Relaxed structures: In0.9375Ga0.0625As/In0.125Ga0.875Sb on InAs(001)

Each layer is strained to the substrate's lattice, and an alloy is one quasirandom cell.

A superlattice of the two layers (As24Ga21In27Sb24), relaxed in r2SCAN:
96
Lattice="8.6069 0 0 0 8.6069 0 0 0 36.7931" pbc="T T T"
In 0.016 8.581 0.746
In 0.016 4.327 0.753
In 4.288 4.326 0.802
In 4.288 8.581 0.757
As 6.459 0 2.25
As 2.139 4.312 2.314
As 6.468 4.303 2.267
As 2.149 8.596 2.296
In 2.147 2.148 3.823
In 6.458 2.148 3.785
In 2.148 6.458 3.816
In 6.459 6.459 3.778
As 8.585 2.15 5.333
As 4.324 2.151 5.327
As 4.314 6.456 5.296
As 8.595 6.458 5.303
In 4.329 4.323 6.83
In 8.579 4.323 6.831
In 4.33 8.589 6.829
In 8.579 8.589 6.832
As 2.15 0.001 8.297
As 2.15 4.304 8.301
As 6.454 4.403 8.396
As 6.455 8.509 8.392
In 2.148 2.15 9.804
In 6.456 2.15 9.802
In 2.148 6.459 9.802
Ga 6.456 6.46 9.802
As 4.404 6.467 11.208
As 8.503 6.46 11.221
As 4.305 2.142 11.296
As 8.602 2.149 11.31
In 4.327 4.326 12.744
In 8.578 4.327 12.779
In 4.328 8.586 12.787
In 8.58 8.586 12.793
As 2.169 4.315 14.236
As 6.452 0 14.347
As 6.432 4.306 14.304
As 2.153 8.598 14.28
In 2.173 2.174 15.779
In 6.431 2.173 15.836
In 2.173 6.436 15.775
In 6.43 6.437 15.837
As 0.016 2.256 17.299
As 0.027 6.357 17.278
As 4.285 2.153 17.388
As 4.271 6.454 17.368
Ga 0.029 4.321 18.683
Ga 4.279 4.317 18.699
In 0.03 8.598 18.683
Ga 4.271 8.594 18.699
Sb 6.461 4.387 20.174
Sb 2.151 4.304 20.276
Sb 6.369 8.516 20.254
Sb 2.234 0.003 20.36
Ga 2.173 2.175 21.848
In 6.449 2.17 21.827
Ga 2.168 6.436 21.844
Ga 6.439 6.43 21.829
Sb 0.087 2.151 23.445
Sb 4.307 6.439 23.389
Sb 8.604 6.454 23.365
Sb 4.229 2.159 23.468
Ga 0.013 4.32 24.937
Ga 4.294 4.317 24.94
Ga 0.013 8.589 24.94
Ga 4.292 8.587 24.944
Sb 6.443 4.304 26.446
Sb 2.166 4.317 26.463
Sb 2.152 8.592 26.488
Sb 6.455 8.606 26.47
Ga 2.17 2.168 27.993
Ga 6.436 2.167 27.994
Ga 2.171 6.439 27.993
Ga 6.435 6.439 27.993
Sb 0.001 2.235 29.486
Sb 0.012 6.374 29.466
Sb 4.289 6.455 29.546
Sb 4.302 2.15 29.565
Ga 0.02 4.318 31.086
Ga 4.29 4.315 31.09
In 0.021 8.596 31.104
Ga 4.283 8.593 31.097
Sb 6.459 4.382 32.581
Sb 2.156 4.304 32.66
Sb 6.362 8.519 32.674
Sb 2.243 0.003 32.755
Ga 2.179 2.178 34.245
Ga 2.172 6.432 34.239
Ga 6.434 6.425 34.237
In 6.444 2.174 34.255
Sb -0.001 6.451 35.738
Sb 0.102 2.154 35.832
Sb 4.303 6.426 35.783
Sb 4.214 2.174 35.875
